Relaxed structures from a DFT study of an adlayer of Al(CH3) on Rh(111)

They can include metastable forms and reference structures, such as a clean host or a free molecule. Learned potentials proposed many of the starting structures, and made any amorphous part.

A slab (Al14C14H42Rh64), relaxed in rev-vdW-DF2 with the first 32 atoms held:
134
Lattice="10.7803 0 0 -5.3901 9.336 0 0 0 25" pbc="T T F"
Rh 0 1.556 6
Rh 2.695 1.556 6
Rh 5.39 1.556 6
Rh 8.085 1.556 6
Rh -1.347 3.89 6
Rh 1.347 3.89 6
Rh 4.043 3.89 6
Rh 6.738 3.89 6
Rh -2.695 6.224 6
Rh 0 6.224 6
Rh 2.695 6.224 6
Rh 5.39 6.224 6
Rh -4.043 8.558 6
Rh -1.348 8.558 6
Rh 1.348 8.558 6
Rh 4.043 8.558 6
Rh 1.347 0.778 8.2
Rh 4.043 0.778 8.2
Rh 6.738 0.778 8.2
Rh 9.433 0.778 8.2
Rh 0 3.112 8.2
Rh 2.695 3.112 8.2
Rh 5.39 3.112 8.2
Rh 8.085 3.112 8.2
Rh -1.347 5.446 8.2
Rh 1.347 5.446 8.2
Rh 4.043 5.446 8.2
Rh 6.738 5.446 8.2
Rh -2.695 7.78 8.2
Rh 0 7.78 8.2
Rh 2.695 7.78 8.2
Rh 5.39 7.78 8.2
Rh 0.015 0 10.367
Rh 2.693 0.001 10.408
Rh 5.391 0.006 10.41
Rh 8.083 0.011 10.385
Rh 1.357 2.327 10.383
Rh 4.039 2.295 10.375
Rh 6.708 2.348 10.394
Rh 9.422 2.319 10.362
Rh -2.684 4.666 10.388
Rh 0.002 4.66 10.362
Rh 2.701 4.661 10.36
Rh 5.407 4.665 10.359
Rh -4.032 7.017 10.36
Rh -1.348 7.015 10.379
Rh 1.345 7.02 10.37
Rh 4.034 7.016 10.362
Rh 4.039 3.872 12.469
Rh 5.359 6.24 12.524
Rh -0.036 1.541 12.585
Rh 8.039 1.584 12.594
Rh -1.307 3.855 12.559
Rh 1.352 3.898 12.631
Rh 0.052 6.188 12.554
Rh -4.09 8.543 12.645
Rh 4.049 8.605 12.611
Rh 6.722 3.935 12.689
Rh -2.708 6.218 12.657
Rh 2.704 6.22 12.667
Rh 1.378 8.545 12.666
Rh -1.342 8.585 12.669
Rh 2.623 1.562 12.8
Rh 5.35 1.561 12.85
Al 4.259 5.26 14.399
Al -1.194 6.921 14.391
Al 9.361 1.005 14.506
Al -2.448 4.592 14.51
Al 6.505 6.895 14.527
Al 2.875 7.793 14.537
Al 6.761 2.432 14.596
Al 0.94 2.51 14.568
Al 3.841 2.633 14.571
Al 1.347 5.37 14.557
Al -2.852 9.271 14.604
Al 0.189 9.19 14.654
H -0.596 4.477 16.226
H 4.347 1.633 16.336
C -1.587 4.924 16.309
C 8.854 1.192 16.434
H 0.689 6.26 16.361
C 3.613 7.72 16.398
H 4.539 8.304 16.376
C 6.5 2.953 16.52
H 5.668 3.663 16.545
C 6.388 6.359 16.471
H 7.887 0.722 16.636
C 0.662 2.451 16.567
H 5.719 5.503 16.608
H -1.431 5.969 16.635
C -2.871 8.86 16.58
H 8.751 2.246 16.694
C 3.638 2.405 16.689
Al 3.33 4.538 16.678
H 3.935 6.712 16.673
C 0.264 8.87 16.685
C 1.451 5.578 16.795
H -2.588 7.818 16.767
H 0.785 1.425 16.937
H -0.336 2.767 16.855
H -3.434 6.064 16.903
H 1.274 8.538 16.946
H 2.744 1.876 16.982
H 7.341 3.486 16.959
H -0.442 8.075 16.962
H -3.882 8.976 16.996
H 9.585 0.756 17.122
H 1.345 3.076 17.143
H 5.992 7.164 17.096
H 3.197 0.125 17.185
H 6.278 2.12 17.196
H -2.075 4.452 17.175
H 3.011 8.104 17.227
H 5.415 0.429 17.281
H 2.031 6.293 17.393
H 0.874 4.948 17.482
H 4.162 2.7 17.61
C 3.875 4.879 18.559
H 4.881 4.486 18.776
H 3.87 5.943 18.836
H -0.427 6.143 19.112
H -1.935 7.096 19.099
H 3.171 4.357 19.233
H 7.949 0.121 19.309
H 3.537 1.083 19.477
H 5.111 1.918 19.62
C -0.95 6.99 19.581
H 2.53 7.692 19.563
Al 0.093 8.663 19.583
C 2.046 8.64 19.844
C 4.541 1.026 19.928
H -1.148 6.694 20.628
H 2.261 8.793 20.917
H 4.396 1.12 21.02

A slab (Al14C14H42Rh64), relaxed in rev-vdW-DF2 with the first 32 atoms held:
134
Lattice="10.7803 0 0 -5.3901 9.336 0 0 0 25" pbc="T T F"
Rh 0 1.556 6
Rh 2.695 1.556 6
Rh 5.39 1.556 6
Rh 8.085 1.556 6
Rh -1.347 3.89 6
Rh 1.347 3.89 6
Rh 4.043 3.89 6
Rh 6.738 3.89 6
Rh -2.695 6.224 6
Rh 0 6.224 6
Rh 2.695 6.224 6
Rh 5.39 6.224 6
Rh -4.043 8.558 6
Rh -1.348 8.558 6
Rh 1.348 8.558 6
Rh 4.043 8.558 6
Rh 1.347 0.778 8.2
Rh 4.043 0.778 8.2
Rh 6.738 0.778 8.2
Rh 9.433 0.778 8.2
Rh 0 3.112 8.2
Rh 2.695 3.112 8.2
Rh 5.39 3.112 8.2
Rh 8.085 3.112 8.2
Rh -1.347 5.446 8.2
Rh 1.347 5.446 8.2
Rh 4.043 5.446 8.2
Rh 6.738 5.446 8.2
Rh -2.695 7.78 8.2
Rh 0 7.78 8.2
Rh 2.695 7.78 8.2
Rh 5.39 7.78 8.2
Rh 4.034 7.015 10.331
Rh 0.016 0.006 10.367
Rh 2.693 0.002 10.387
Rh 5.381 0.011 10.399
Rh 8.073 0.004 10.373
Rh -1.343 2.336 10.38
Rh 1.341 2.335 10.362
Rh 4.04 2.333 10.407
Rh 6.726 2.339 10.387
Rh -0.009 4.666 10.372
Rh 2.695 4.658 10.359
Rh 5.386 4.651 10.365
Rh 8.082 4.66 10.397
Rh -4.015 7.017 10.357
Rh -1.356 7.005 10.369
Rh 1.331 7.011 10.369
Rh 5.39 6.221 12.45
Rh 8.036 1.539 12.56
Rh 2.691 1.573 12.6
Rh 1.34 3.913 12.575
Rh 0.003 6.223 12.599
Rh 2.682 6.224 12.579
Rh -1.348 8.57 12.59
Rh 4.048 8.56 12.554
Rh 0.031 1.53 12.671
Rh -1.338 3.901 12.652
Rh 4.013 3.92 12.708
Rh 6.709 3.883 12.669
Rh -2.675 6.202 12.696
Rh -4.021 8.553 12.717
Rh 1.329 8.553 12.673
Rh 5.362 1.56 12.858
Al 9.352 2.248 14.414
Al 1.494 2.5 14.527
Al 1.218 5.38 14.526
Al 4.199 5.661 14.486
Al 6.597 6.851 14.484
Al -1.167 7.118 14.533
Al 2.786 7.805 14.466
Al 3.732 0.629 14.569
Al 6.845 0.777 14.64
Al 8.051 4.554 14.63
Al 5.313 9.22 14.62
Al 5.332 3.231 14.665
C 3.647 0.735 16.549
C 1.205 2.638 16.498
C 1.509 5.709 16.478
C -1.292 7.057 16.523
C 7.068 0.506 16.618
C 5.097 3.666 16.622
C 8.242 4.112 16.622
C 5.233 8.995 16.618
H 0.228 3.099 16.713
H 1.502 6.788 16.705
H 2.496 5.345 16.802
H 2.821 0.129 16.942
H 8.125 0.408 16.904
H 3.492 1.76 16.891
H 7.792 3.136 16.854
H 4.029 3.764 16.866
H -1.472 4.093 16.896
H 5.574 4.621 16.883
H -1.1 6.05 16.897
H -2.298 7.351 16.861
H 4.629 8.116 16.881
H 4.572 0.374 17.01
H 1.211 1.655 16.977
H 1.965 3.252 16.997
H -0.568 7.72 17.012
H -4.543 8.831 17.039
H 1.168 8.925 16.955
H 10.195 0.531 17.137
H 0.76 5.241 17.128
H 6.65 1.336 17.206
H 7.727 4.899 17.197
H 5.506 2.893 17.291
H 4.389 6.368 18.171
H 3.218 7.413 18.992
H 9.067 1.422 19.07
H -3.695 8.519 19.124
H 0.389 4.118 19.206
C 3.95 6.601 19.156
H -0.33 5.751 19.275
H 7.217 6.077 19.348
H 7.352 1.622 19.509
Al -2.189 3.932 19.549
H 3.378 5.716 19.48
H 6.088 4.676 19.59
C 8.37 1.987 19.71
C -0.399 4.728 19.676
C 7.042 5.133 19.891
H 0.617 0.252 20.027
C -4.226 8.629 20.084
Al 5.311 7.141 20.486
H -0.136 4.796 20.748
H 8.611 1.704 20.752
H -3.46 8.745 20.868
H 7.035 5.326 20.979
C 4.998 6.668 22.373
H 4.607 5.645 22.494
H 4.243 7.344 22.811
H 5.899 6.759 23.001

A slab (Al14C14H42Rh64), relaxed in rev-vdW-DF2 with the first 32 atoms held:
134
Lattice="10.7803 0 0 -5.3901 9.336 0 0 0 25" pbc="T T F"
Rh 0 1.556 6
Rh 2.695 1.556 6
Rh 5.39 1.556 6
Rh 8.085 1.556 6
Rh -1.347 3.89 6
Rh 1.347 3.89 6
Rh 4.043 3.89 6
Rh 6.738 3.89 6
Rh -2.695 6.224 6
Rh 0 6.224 6
Rh 2.695 6.224 6
Rh 5.39 6.224 6
Rh -4.043 8.558 6
Rh -1.348 8.558 6
Rh 1.348 8.558 6
Rh 4.043 8.558 6
Rh 1.347 0.778 8.2
Rh 4.043 0.778 8.2
Rh 6.738 0.778 8.2
Rh 9.433 0.778 8.2
Rh 0 3.112 8.2
Rh 2.695 3.112 8.2
Rh 5.39 3.112 8.2
Rh 8.085 3.112 8.2
Rh -1.347 5.446 8.2
Rh 1.347 5.446 8.2
Rh 4.043 5.446 8.2
Rh 6.738 5.446 8.2
Rh -2.695 7.78 8.2
Rh 0 7.78 8.2
Rh 2.695 7.78 8.2
Rh 5.39 7.78 8.2
Rh 1.315 2.336 10.34
Rh 4.03 2.304 10.346
Rh 8.084 0.005 10.381
Rh 6.725 2.335 10.367
Rh -1.361 2.358 10.351
Rh -2.706 4.685 10.393
Rh -0.001 4.698 10.371
Rh 2.707 4.676 10.352
Rh 5.387 4.662 10.384
Rh -4.035 7.004 10.417
Rh -1.333 7.011 10.426
Rh 1.358 6.997 10.422
Rh 4.053 6.999 10.386
Rh -5.383 9.329 10.4
Rh -2.695 9.304 10.41
Rh 0.006 9.321 10.401
Rh 2.61 1.56 12.541
Rh 4.03 3.804 12.54
Rh 1.375 3.889 12.495
Al 4.071 8.546 12.542
Rh -0.079 1.586 12.574
Rh 5.375 1.568 12.6
Rh 8.06 1.639 12.578
Al 6.738 3.905 12.59
Rh -1.325 3.966 12.562
Rh 2.788 6.194 12.635
Rh 1.426 8.594 12.635
Rh -2.642 6.239 12.652
Rh 5.424 6.155 12.659
Rh -1.345 8.608 12.729
Rh -4.073 8.568 12.81
Rh 0.105 6.275 12.865
Al 6.775 0.871 14.493
Al 3.923 1.175 14.53
Al 9.224 2.483 14.486
Al 0.959 0.938 14.612
Al 0.243 4.565 14.632
Al 4.1 5.084 14.552
Al 6.717 6.812 14.559
Al 1.824 7.212 14.58
Rh 2.287 3.15 14.747
Al -1.24 7.138 14.742
Rh -2.212 4.796 15.117
H 5.307 7.789 15.895
H 5.956 4.371 16.06
C 4.904 4.631 16.35
C 0.083 1.042 16.425
C 6.929 1.199 16.434
C 3.52 1.481 16.515
H -0.37 2.044 16.549
C 1.488 4.233 16.452
C 2.431 7.415 16.471
H 3.147 8.252 16.498
H 10.059 0.315 16.608
H 6.625 2.239 16.628
H 0.908 5.174 16.58
C 6.1 7.462 16.588
C -0.995 7.759 16.625
H 7.974 1.116 16.76
H 2.907 2.359 16.79
H 4.516 3.712 16.799
H -4.039 8.332 16.775
H -0.408 8.673 16.758
H 2.992 0.593 16.884
H 2.44 4.514 16.925
Al 7.201 5.733 16.948
H 2.95 6.529 16.862
H 4.498 1.577 17.011
H 6.355 0.535 17.093
H 0.994 3.501 17.108
H 4.835 5.405 17.125
H -1.957 7.927 17.137
H -0.496 6.955 17.179
H 1.626 7.66 17.176
H 0.791 0.962 17.265
Al -1.527 4.125 17.545
H 5.53 7.291 17.517
H 0.396 5.875 18.51
H 9.081 1.671 18.569
H 7.521 2.492 18.727
C 8.608 2.651 18.739
C -0.305 5.089 18.82
C 7.122 5.78 18.938
H 3.134 3.986 19.196
H 6.057 5.866 19.217
H 4.888 3.649 19.279
H 0.296 4.297 19.303
H -3.148 6.696 19.285
H -3.883 9.161 19.273
H 6.005 0.524 19.412
H -0.543 8.503 19.414
H 0.935 1.496 19.519
H 7.532 4.937 19.506
Al 3.559 1.432 19.595
H -0.94 5.517 19.615
C 3.904 3.37 19.688
C 5.049 0.168 19.826
C 1.713 0.77 19.803
H 8.89 2.963 19.759
H 3.911 3.675 20.751
H 5.215 0.032 20.911
H 1.556 0.55 20.875

A slab (Rh64), relaxed in rev-vdW-DF2 with the first 32 atoms held:
64
Lattice="10.7803 0 0 -5.3901 9.336 0 0 0 25" pbc="T T F"
Rh 0 1.556 6
Rh 2.695 1.556 6
Rh 5.39 1.556 6
Rh 8.085 1.556 6
Rh -1.347 3.89 6
Rh 1.347 3.89 6
Rh 4.043 3.89 6
Rh 6.738 3.89 6
Rh -2.695 6.224 6
Rh 0 6.224 6
Rh 2.695 6.224 6
Rh 5.39 6.224 6
Rh -4.043 8.558 6
Rh -1.348 8.558 6
Rh 1.348 8.558 6
Rh 4.043 8.558 6
Rh 1.347 0.778 8.2
Rh 4.043 0.778 8.2
Rh 6.738 0.778 8.2
Rh 9.433 0.778 8.2
Rh 0 3.112 8.2
Rh 2.695 3.112 8.2
Rh 5.39 3.112 8.2
Rh 8.085 3.112 8.2
Rh -1.347 5.446 8.2
Rh 1.347 5.446 8.2
Rh 4.043 5.446 8.2
Rh 6.738 5.446 8.2
Rh -2.695 7.78 8.2
Rh 0 7.78 8.2
Rh 2.695 7.78 8.2
Rh 5.39 7.78 8.2
Rh 2.69 0.003 10.365
Rh 5.384 0.003 10.366
Rh 8.079 0.003 10.365
Rh 10.774 0.003 10.366
Rh 1.342 2.337 10.366
Rh 4.037 2.337 10.365
Rh 6.732 2.337 10.366
Rh 9.427 2.337 10.365
Rh -0.006 4.672 10.365
Rh 2.689 4.671 10.366
Rh 5.384 4.671 10.365
Rh 8.08 4.672 10.366
Rh -1.353 7.005 10.366
Rh 1.341 7.005 10.365
Rh 4.037 7.005 10.366
Rh 6.732 7.005 10.365
Rh -0.008 1.561 12.532
Rh 2.688 1.56 12.532
Rh 5.382 1.56 12.532
Rh 8.078 1.56 12.532
Rh -1.355 3.895 12.532
Rh 1.339 3.894 12.532
Rh 4.035 3.894 12.531
Rh 6.73 3.895 12.532
Rh -2.704 6.228 12.532
Rh -0.007 6.228 12.532
Rh 2.687 6.23 12.532
Rh 5.383 6.228 12.532
Rh -4.05 8.562 12.531
Rh -1.356 8.564 12.532
Rh 1.34 8.562 12.532
Rh 4.034 8.562 12.532
